Relaxed point defects in Zn2SiTe4 (I-42m)

Each is one defect in a periodic cell, named by the atoms that it adds and removes. Nearby atoms may have rearranged, and its site needn't be the most stable one. Unless it was free, the lattice is the bulk crystal's, which may come from another functional.

Te in place of one Zn atom (Si8Te33Zn15, charge +1, atomic moments summing to 0.6 μB), relaxed in r2SCAN+rVV10:
56
Lattice="-12.1802 0 0 0 -12.1802 0 -6.0901 -6.0901 11.2422" pbc="T T T"
Si -6.044 -6.086 0.019
Te -1.784 -10.914 0.995
Te -10.344 -7.543 1.076
Te -7.634 -10.638 1.295
Te -4.511 -7.644 1.304
Te -1.465 -4.618 1.322
Te -7.606 -4.544 1.281
Te -10.607 -1.561 1.324
Te -4.587 -1.559 1.266
Te -12.606 -8.767 2.46
Zn -3.093 -12.276 2.85
Zn -6.078 -9.143 2.805
Zn -12.155 -3.06 2.829
Zn -6.127 -3.007 2.802
Zn -9.129 -12.158 2.851
Zn -9.054 -6.057 2.866
Zn -3.101 -6.047 2.859
Te -13.66 -13.689 4.34
Te -4.549 -10.662 4.33
Te -4.634 -4.524 4.338
Te -7.595 -13.683 4.355
Te -10.677 -10.719 4.4
Te -7.576 -7.637 4.353
Te -10.662 -4.611 4.358
Te -13.818 -7.332 4.692
Si -3.069 -15.191 5.615
Si -9.106 -9.192 5.642
Si -9.118 -3.06 5.632
Si -3.102 -9.132 5.718
Te -10.65 -13.673 6.9
Te -4.583 -13.659 6.935
Te -7.562 -10.751 6.892
Te -13.673 -10.665 6.907
Te -10.643 -7.632 6.907
Te -4.664 -7.57 6.927
Te -7.586 -4.598 6.928
Te -13.724 -4.545 6.925
Zn -6.062 -15.251 8.433
Zn -12.19 -15.197 8.399
Zn -15.198 -12.161 8.44
Zn -6.112 -9.176 8.4
Zn -12.153 -9.148 8.445
Zn -15.232 -6.115 8.436
Zn -9.129 -6.116 8.432
Zn -9.103 -12.204 8.46
Te -10.694 -16.753 9.9
Te -16.668 -10.552 9.917
Te -13.728 -7.658 9.943
Te -7.643 -7.708 9.935
Te -16.726 -16.772 9.978
Te -13.695 -13.706 9.966
Te -7.549 -13.717 9.976
Te -10.601 -10.648 9.967
Si -18.165 -12.129 11.176
Si -18.23 -6.217 11.184
Si -12.212 -6.096 11.227

Zn in place of one Te atom (Si8Te31Zn17, charge +2), loosely relaxed in r2SCAN+rVV10:
56
Lattice="-12.1802 0 0 0 -12.1802 0 -6.0901 -6.0901 11.2422" pbc="T T T"
Si -12.168 -6.097 0.005
Si -6.091 -6.101 0.009
Te -1.57 -10.712 1.278
Te -7.664 -10.578 1.312
Te -10.575 -7.666 1.27
Te -4.551 -7.665 1.28
Te -7.646 -4.557 1.281
Te -1.537 -4.573 1.287
Te -10.706 -1.565 1.328
Te -4.577 -1.541 1.271
Zn -12.346 -9.043 2.626
Zn -9.04 -12.338 2.676
Zn -3.092 -12.229 2.834
Zn -9.147 -6.06 2.832
Zn -3.062 -6.103 2.799
Zn -6.111 -3.044 2.803
Zn -6.054 -9.131 2.854
Zn -12.24 -3.083 2.864
Zn -10.236 -10.248 3.876
Te -13.641 -7.599 4.339
Te -4.607 -4.594 4.327
Te -13.712 -13.689 4.351
Te -7.59 -13.654 4.376
Te -4.573 -10.689 4.359
Te -7.565 -7.535 4.368
Te -10.686 -4.583 4.357
Si -9.161 -15.203 5.632
Si -15.184 -9.166 5.617
Si -3.074 -3.054 5.628
Si -9.037 -9.011 5.754
Te -10.69 -13.594 6.848
Te -4.598 -13.675 6.915
Te -13.599 -10.689 6.88
Te -7.602 -10.673 6.928
Te -10.727 -7.585 6.927
Te -4.566 -7.611 6.864
Te -13.695 -4.575 6.905
Te -7.611 -4.558 6.924
Zn -12.193 -15.161 8.375
Zn -15.181 -12.179 8.403
Zn -15.225 -6.096 8.413
Zn -9.107 -6.093 8.438
Zn -6.069 -15.213 8.454
Zn -9.158 -12.178 8.469
Zn -12.184 -9.149 8.494
Zn -6.008 -9.124 8.453
Te -10.689 -16.736 9.91
Te -7.629 -7.665 9.939
Te -16.721 -16.75 9.952
Te -13.716 -13.725 9.953
Te -7.625 -13.725 9.967
Te -16.682 -10.64 9.967
Te -10.631 -10.634 10.006
Te -13.751 -7.627 9.976
Si -12.202 -6.088 11.236
Si -6.089 -6.108 11.202

Zn in place of one Te atom (Si8Te31Zn17, charge -2), relaxed in r2SCAN+rVV10:
56
Lattice="-12.1802 0 0 0 -12.1802 0 -6.0901 -6.0901 11.2422" pbc="T T T"
Si -12.181 -12.18 0.012
Si -12.114 -6.095 0.002
Te -1.596 -10.632 1.202
Te -1.547 -4.555 1.236
Te -10.642 -1.586 1.224
Te -4.554 -1.537 1.235
Te -4.607 -7.639 1.324
Te -7.64 -4.595 1.289
Te -7.684 -10.754 1.41
Te -10.743 -7.663 1.403
Zn -3.051 -12.171 2.753
Zn -6.194 -9.138 2.846
Zn -9.125 -6.167 2.839
Zn -3.049 -6.088 2.794
Zn -12.176 -3.062 2.757
Zn -6.082 -3.065 2.77
Zn -9.352 -12.233 3.017
Zn -12.218 -9.364 2.978
Zn -10.511 -10.502 4.09
Te -13.667 -13.673 4.284
Te -7.537 -13.705 4.276
Te -4.557 -10.646 4.313
Te -13.687 -7.561 4.285
Te -10.642 -4.561 4.321
Te -4.574 -4.577 4.307
Te -7.653 -7.645 4.424
Si -9.079 -15.192 5.577
Si -15.196 -9.085 5.58
Si -3.028 -3.029 5.578
Si -9.281 -9.253 5.656
Te -10.615 -13.581 6.813
Te -13.598 -10.619 6.835
Te -4.552 -13.661 6.879
Te -4.554 -7.569 6.899
Te -7.587 -4.554 6.918
Te -13.658 -4.549 6.882
Te -7.536 -10.625 6.956
Te -10.655 -7.522 6.99
Zn -6.056 -15.204 8.434
Zn -12.121 -15.149 8.361
Zn -9.046 -12.162 8.422
Zn -15.149 -12.149 8.371
Zn -12.167 -9.065 8.444
Zn -6.044 -9.113 8.443
Zn -15.199 -6.057 8.433
Zn -9.137 -6.022 8.481
Te -13.733 -13.749 9.927
Te -10.662 -10.677 9.931
Te -16.674 -10.648 9.924
Te -7.604 -7.602 9.931
Te -16.711 -16.715 9.973
Te -10.629 -16.635 9.953
Te -7.596 -13.722 9.971
Te -13.732 -7.61 9.973
Si -12.195 -18.206 11.239
Si -12.197 -12.206 11.223

Zn in place of one Te atom (Si8Te31Zn17, charge -4), relaxed in r2SCAN+rVV10:
56
Lattice="-12.1802 0 0 0 -12.1802 0 -6.0901 -6.0901 11.2422" pbc="T T T"
Si -12.088 -6.103 0.047
Si -6.108 -12.111 0.053
Te -1.577 -10.638 1.127
Te -10.662 -1.592 1.09
Te -4.621 -7.614 1.187
Te -7.624 -4.587 1.198
Te -1.499 -4.608 1.354
Te -4.61 -1.485 1.394
Te -7.671 -10.779 1.512
Te -10.772 -7.634 1.547
Zn -12.096 -3.003 2.737
Zn -2.987 -12.079 2.759
Zn -6.115 -9.064 2.79
Zn -3.121 -6.18 2.766
Zn -9.045 -6.08 2.814
Zn -6.185 -3.119 2.797
Zn -9.473 -12.33 2.983
Zn -12.294 -9.424 2.996
Zn -10.51 -10.516 4.05
Te -13.637 -13.653 4.269
Te -7.616 -13.731 4.318
Te -4.531 -10.59 4.337
Te -13.745 -7.593 4.322
Te -4.584 -4.598 4.289
Te -10.599 -4.515 4.345
Te -7.579 -7.586 4.392
Si -3.014 -3.037 5.515
Si -9.233 -9.221 5.55
Si -9.101 -15.186 5.716
Si -15.213 -9.078 5.71
Te -4.582 -13.648 6.727
Te -7.508 -10.645 6.835
Te -10.675 -7.508 6.836
Te -13.626 -4.583 6.763
Te -10.65 -13.585 6.995
Te -13.612 -10.635 6.973
Te -7.583 -4.559 7.045
Te -4.571 -7.55 7.055
Zn -12.284 -15.195 8.429
Zn -5.922 -15.175 8.434
Zn -15.184 -12.32 8.391
Zn -9.015 -12.026 8.468
Zn -6.166 -9.153 8.486
Zn -12.009 -9.057 8.465
Zn -9.169 -6.171 8.491
Zn -15.151 -5.937 8.462
Te -10.67 -16.695 9.92
Te -7.536 -13.682 9.935
Te -16.697 -10.702 9.878
Te -13.667 -7.575 9.937
Te -16.462 -16.47 10.016
Te -14.025 -14.034 10.005
Te -10.34 -10.371 10.012
Te -7.863 -7.866 10.01
Si -12.196 -12.172 10.891
Si -6.12 -6.097 10.962

Zn in place of one Te atom (Si8Te31Zn17, charge +1, atomic moments summing to 0.6 μB), relaxed in r2SCAN+rVV10:
56
Lattice="-12.1802 0 0 0 -12.1802 0 -6.0901 -6.0901 11.2422" pbc="T T T"
Si -6.117 -12.17 0.001
Si -12.159 -6.089 0.011
Si -6.085 -6.096 0.013
Te -1.602 -10.699 1.222
Te -7.661 -10.589 1.314
Te -4.552 -7.652 1.296
Te -10.604 -7.647 1.3
Te -7.642 -4.562 1.294
Te -1.547 -4.566 1.281
Te -10.719 -1.569 1.3
Te -4.579 -1.542 1.268
Zn -12.309 -9.149 2.644
Zn -9.121 -12.293 2.678
Zn -3.082 -12.216 2.812
Zn -3.037 -6.114 2.813
Zn -6.117 -3.033 2.808
Zn -6.081 -9.115 2.862
Zn -9.119 -6.089 2.858
Zn -12.23 -3.094 2.856
Zn -10.354 -10.314 3.961
Te -13.699 -13.681 4.334
Te -7.619 -13.631 4.348
Te -4.566 -10.682 4.345
Te -13.621 -7.632 4.324
Te -4.587 -4.578 4.321
Te -7.569 -7.569 4.396
Te -10.674 -4.583 4.361
Si -9.152 -15.194 5.626
Si -3.062 -15.217 5.625
Si -15.182 -9.157 5.612
Si -9.089 -9.124 5.706
Te -4.587 -13.658 6.912
Te -10.675 -13.588 6.852
Te -13.597 -10.677 6.878
Te -7.551 -10.685 6.944
Te -10.688 -7.59 6.933
Te -4.547 -7.605 6.882
Te -13.683 -4.569 6.892
Te -7.611 -4.542 6.929
Zn -12.186 -15.161 8.376
Zn -6.071 -15.2 8.449
Zn -15.178 -12.162 8.413
Zn -6.025 -9.137 8.442
Zn -15.209 -6.082 8.422
Zn -9.137 -6.076 8.438
Zn -9.118 -12.168 8.457
Zn -12.166 -9.129 8.478
Te -10.696 -16.72 9.925
Te -7.63 -7.652 9.918
Te -16.725 -16.74 9.952
Te -13.712 -13.718 9.953
Te -7.615 -13.719 9.979
Te -16.682 -10.634 9.977
Te -10.628 -10.642 9.992
Te -13.741 -7.628 9.972
Si -6.104 -6.105 11.19

Zn in place of one Te atom (Si8Te31Zn17, charge -3, atomic moments summing to 0.5 μB), relaxed in r2SCAN+rVV10:
56
Lattice="-12.1802 0 0 0 -12.1802 0 -6.0901 -6.0901 11.2422" pbc="T T T"
Si -6.124 -12.139 0.049
Si -12.118 -6.11 0.057
Te -1.599 -10.663 1.106
Te -10.694 -1.581 1.095
Te -4.592 -7.613 1.192
Te -7.619 -4.579 1.222
Te -1.508 -4.608 1.363
Te -4.624 -1.482 1.401
Te -7.646 -10.705 1.47
Te -10.72 -7.63 1.499
Zn -9.444 -12.277 2.82
Zn -2.996 -12.092 2.775
Zn -12.281 -9.443 2.842
Zn -6.066 -9.043 2.816
Zn -3.097 -6.191 2.794
Zn -9.041 -6.066 2.835
Zn -6.199 -3.088 2.818
Zn -12.109 -3.014 2.756
Zn -10.445 -10.436 4.039
Te -13.642 -13.657 4.275
Te -7.696 -13.68 4.316
Te -4.524 -10.602 4.348
Te -13.7 -7.674 4.312
Te -4.584 -4.589 4.299
Te -7.542 -7.56 4.401
Te -10.612 -4.521 4.353
Si -3.021 -3.03 5.532
Si -9.149 -9.199 5.592
Si -9.134 -15.181 5.731
Si -15.201 -9.108 5.728
Te -4.593 -13.639 6.736
Te -10.669 -7.534 6.824
Te -13.632 -4.587 6.762
Te -7.489 -10.675 6.861
Te -10.675 -13.582 7.002
Te -13.602 -10.66 6.986
Te -7.602 -4.551 7.049
Te -4.566 -7.567 7.053
Zn -12.3 -15.197 8.437
Zn -5.925 -15.174 8.43
Zn -15.195 -12.313 8.41
Zn -9.038 -12.037 8.48
Zn -6.159 -9.163 8.509
Zn -12.013 -9.063 8.469
Zn -9.179 -6.185 8.487
Zn -15.159 -5.936 8.456
Te -10.704 -16.721 9.926
Te -7.54 -13.69 9.936
Te -16.698 -10.704 9.928
Te -13.687 -7.585 9.934
Te -16.453 -16.458 10.002
Te -14.019 -14.02 10.012
Te -10.358 -10.384 10.023
Te -7.885 -7.887 10.006
Si -12.193 -12.173 10.925
Si -6.129 -6.096 10.911

Si in place of one Zn atom (Si17Te64Zn31, charge +2), relaxed in r2SCAN+rVV10:
112
Lattice="0 -12.1802 -11.2422 -12.1802 0 -11.2422 12.1802 0 -11.2422" pbc="T T T"
Te 1.463 -10.648 -29.436
Si -3.025 -9.211 -28.056
Te -1.462 -10.715 -26.793
Te 4.537 -10.672 -26.842
Te 1.464 -7.56 -26.789
Zn 3.03 -12.178 -25.262
Zn -6.078 -9.159 -25.296
Zn -3.029 -6.094 -25.261
Zn -0.001 -9.138 -25.246
Te -4.528 -10.641 -23.769
Te 7.635 -10.632 -23.789
Te 4.529 -7.632 -23.77
Te 1.534 -4.533 -23.751
Te 1.547 -10.635 -23.74
Te -1.546 -7.637 -23.74
Si -12.093 -12.156 -22.537
Si 6.108 -12.169 -22.477
Si 0.001 -6.086 -22.474
Te -1.538 -10.65 -21.191
Te -7.615 -10.621 -21.227
Te 4.563 -10.646 -21.183
Te 10.675 -10.593 -21.16
Te 7.619 -7.653 -21.229
Te -4.561 -7.627 -21.188
Te 1.54 -7.628 -21.196
Te 4.545 -4.56 -21.213
Te -1.557 -4.539 -21.218
Te 1.532 -1.551 -21.217
Zn -3.057 -12.176 -19.674
Zn -6.065 -9.16 -19.665
Zn -0.002 -9.136 -19.675
Zn 6.066 -9.108 -19.664
Zn -3.039 -6.08 -19.675
Zn 3.051 -6.099 -19.676
Zn -0.023 -3.067 -19.681
Zn -6.092 -3.044 -19.653
Zn -9.105 -6.039 -19.58
Zn -3.077 -0.048 -19.583
Te 1.511 -10.674 -18.16
Te -1.512 -7.597 -18.16
Te 10.717 -7.62 -18.193
Te 1.511 -4.575 -18.163
Te 7.592 -4.6 -18.156
Te 4.585 -1.492 -18.158
Te -4.596 -10.697 -18.132
Te 7.59 -10.659 -18.138
Te -7.589 -7.611 -18.138
Te 4.593 -7.574 -18.132
Te -4.579 -4.586 -18.144
Te -1.48 -1.515 -18.124
Si -3.051 -9.136 -16.881
Si 3.05 -9.135 -16.88
Si -3.047 -3.051 -16.851
Si 3.037 -3.033 -16.873
Si -9.154 -9.06 -16.815
Si -9.136 -3.039 -16.849
Te -1.496 -10.682 -15.616
Te 4.606 -10.672 -15.608
Te -4.604 -7.6 -15.604
Te 1.497 -7.59 -15.611
Te 7.644 -7.605 -15.592
Te -7.595 -4.592 -15.585
Te -1.499 -4.605 -15.589
Te 4.571 -4.572 -15.577
Te 10.677 -4.583 -15.559
Te -4.586 -1.504 -15.579
Te 1.503 -1.508 -15.557
Te 7.608 -1.523 -15.575
Zn -3.038 -12.159 -14.083
Zn 3.078 -12.177 -14.081
Zn -6.107 -9.118 -14.06
Zn -0.005 -9.134 -14.102
Zn -3.079 -6.089 -14.082
Zn 3.033 -6.11 -14.079
Zn -6.094 -3.049 -14.057
Zn -9.137 -6.056 -14.033
Zn -0.02 -3.062 -14.047
Zn -12.166 -3.028 -14.043
Zn 6.09 -3.048 -14.047
Zn -3.043 -0.035 -14.034
Te 1.583 -10.595 -12.567
Te -1.586 -7.672 -12.565
Te 4.543 -7.638 -12.544
Te -4.548 -4.55 -12.534
Te 1.525 -4.605 -12.504
Te 7.612 -4.565 -12.52
Te -1.535 -1.559 -12.508
Te -7.633 -1.538 -12.537
Te 4.57 -1.526 -12.521
Te 10.651 -1.481 -12.503
Si -6.097 -6.089 -11.266
Si -0.088 -6.112 -11.292
Si -6.081 -0.006 -11.264
Si 6.071 -6.101 -11.234
Si 0.001 -0.007 -11.233
Te -1.531 -4.54 -9.969
Te 1.56 -1.553 -9.979
Te -4.545 -1.539 -9.971
Te 1.507 -7.677 -9.919
Te 4.53 -4.554 -9.949
Te 7.65 -1.537 -9.949
Zn -3.101 -6.054 -8.522
Zn -6.094 -3.048 -8.462
Zn -9.081 -0.036 -8.524
Si 0.001 -9.134 -8.429
Zn 0.024 -3.019 -8.44
Zn 3.039 -0.012 -8.431
Te 1.477 -4.574 -6.881
Te -1.512 -1.517 -6.921
Te 4.577 -1.504 -6.899
Si -3.039 -3.057 -5.631
Te 1.499 -1.487 -4.34

Zn in place of one Si atom (Si15Te64Zn33, charge -2), relaxed in r2SCAN+rVV10:
112
Lattice="0 -12.1802 -11.2422 -12.1802 0 -11.2422 12.1802 0 -11.2422" pbc="T T T"
Te 1.512 -10.666 -29.431
Si 3.03 -9.15 -28.121
Te -1.518 -10.66 -26.818
Te 4.581 -10.667 -26.812
Te 1.513 -7.602 -26.812
Zn -3.057 -12.162 -25.289
Zn -0.018 -9.122 -25.288
Zn 6.108 -9.149 -25.279
Zn 3.03 -6.071 -25.282
Te 7.641 -10.688 -23.807
Te -4.562 -10.629 -23.763
Te 1.535 -10.644 -23.778
Te -1.552 -7.618 -23.763
Te 4.564 -7.614 -23.779
Te 1.494 -4.539 -23.807
Si -6.102 -12.178 -22.484
Si -0.002 -6.078 -22.484
Si 6.09 -6.089 -22.454
Te -7.641 -10.682 -21.161
Te -1.536 -10.644 -21.189
Te 4.562 -10.63 -21.207
Te 10.563 -10.562 -21.199
Te 7.667 -7.664 -21.244
Te -4.558 -7.622 -21.188
Te 1.553 -7.618 -21.21
Te -1.5 -4.541 -21.16
Te 4.516 -4.516 -21.237
Te 1.623 -1.623 -21.199
Zn 3.056 -12.162 -19.678
Zn 9.167 -12.064 -19.677
Zn -6.108 -9.15 -19.682
Zn 12.066 -9.167 -19.676
Zn 0.018 -9.119 -19.68
Zn 6.126 -9.135 -19.68
Zn -3.031 -6.074 -19.679
Zn 3.034 -6.052 -19.673
Zn 9.14 -6.126 -19.676
Zn 0.111 -3.008 -19.674
Zn 6.053 -3.034 -19.675
Zn 3.01 -0.114 -19.674
Te -4.576 -10.666 -18.156
Te 1.524 -10.653 -18.153
Te -1.513 -7.604 -18.154
Te 4.601 -7.577 -18.193
Te 7.58 -4.599 -18.193
Te -1.513 -1.51 -18.188
Te 7.569 -10.666 -18.097
Te -7.599 -7.6 -18.148
Te 10.671 -7.57 -18.093
Te -4.58 -4.578 -18.147
Te 1.508 -4.606 -18.091
Te 4.609 -1.507 -18.09
Si 3.074 -9.106 -16.881
Si 9.108 -3.073 -16.88
Si -3.03 -3.028 -16.878
Si -3.028 -9.153 -16.844
Si 9.111 -9.111 -16.849
Si 3.07 -3.069 -16.846
Te 4.614 -10.672 -15.638
Te -4.58 -7.601 -15.576
Te 1.511 -7.568 -15.633
Te -7.598 -4.581 -15.579
Te -1.511 -4.578 -15.57
Te 10.674 -4.612 -15.636
Te -4.58 -1.511 -15.569
Te 1.52 -1.52 -15.574
Te 7.569 -1.511 -15.633
Te -1.507 -10.672 -15.539
Te 7.581 -7.581 -15.539
Te 4.603 -4.601 -15.54
Zn 3.009 -12.065 -14.052
Zn 6.057 -9.143 -14.053
Zn 3.042 -6.123 -14.051
Zn 9.144 -6.056 -14.054
Zn 6.123 -3.04 -14.05
Zn 0.116 -9.169 -14.049
Zn -3.031 -6.107 -14.04
Zn 0.017 -3.057 -14.044
Zn -6.109 -3.03 -14.039
Zn 12.065 -3.009 -14.05
Zn 9.171 -0.116 -14.05
Zn 3.056 -0.015 -14.047
Te -1.492 -7.637 -12.566
Te -7.642 -1.493 -12.565
Te 1.619 -10.563 -12.529
Te 4.528 -7.655 -12.491
Te -4.565 -4.564 -12.537
Te 1.554 -4.56 -12.52
Te 7.657 -4.527 -12.492
Te 4.56 -1.551 -12.522
Te 10.565 -1.615 -12.526
Te -1.535 -1.533 -12.535
Si 6.093 -6.091 -11.261
Si 0.004 -6.1 -11.241
Zn -12.174 0 -11.242
Si 0 0.001 -11.241
Si 6.101 -0.003 -11.242
Te -1.551 -4.561 -9.965
Te -4.56 -1.551 -9.967
Te 1.538 -1.536 -9.951
Te 1.502 -7.641 -9.921
Te 4.563 -4.563 -9.946
Te 7.643 -1.501 -9.922
Zn 3.03 -6.107 -8.439
Zn -0.018 -3.055 -8.437
Zn 6.109 -3.029 -8.441
Zn -3.058 -0.017 -8.436
Te 1.513 -4.575 -6.915
Te -1.524 -1.524 -6.91
Te 4.577 -1.513 -6.916
Si 3.03 -3.029 -5.604
Te 1.509 -1.51 -4.298
